Relaxed crystal structures

LuRu3Si2 (P6/mmm), relaxed in r2SCAN:
{"group": "P6/mmm", "cell": {"a": 5.468, "c": 3.635}, "sites": [["Lu", "1a", 0, 0, 0], ["Si", "2c", "1/3", "2/3", 0], ["Ru", "3g", 0.5, 0, 0.5]]}

LuIr3Si2 (P6/mmm), relaxed in r2SCAN:
{"group": "P6/mmm", "cell": {"a": 5.488, "c": 3.655}, "sites": [["Lu", "1a", 0, 0, 0], ["Si", "2c", "1/3", "2/3", 0], ["Ir", "3g", 0.5, 0, 0.5]]}

LuAu2Si2 (I4/mmm), relaxed in r2SCAN:
{"group": "I4/mmm", "cell": {"a": 4.208, "c": 10.147}, "sites": [["Lu", "2a", 0, 0, 0], ["Au", "4d", 0, 0.5, 0.25], ["Si", "4e", 0, 0, 0.3888]]}

LuTh2Si6 (P6/mmm), relaxed in r2SCAN:
{"group": "P6/mmm", "cell": {"a": 7.098, "c": 4.068}, "sites": [["Lu", "1a", 0, 0, 0], ["Th", "2c", "1/3", "2/3", 0], ["Si", "6k", 0.3304, 0, 0.5]]}

LuAg2Si2 (I4/mmm), relaxed in r2SCAN:
{"group": "I4/mmm", "cell": {"a": 4.064, "c": 10.821}, "sites": [["Lu", "2a", 0, 0, 0], ["Ag", "4d", 0, 0.5, 0.25], ["Si", "4e", 0, 0, 0.3956]]}
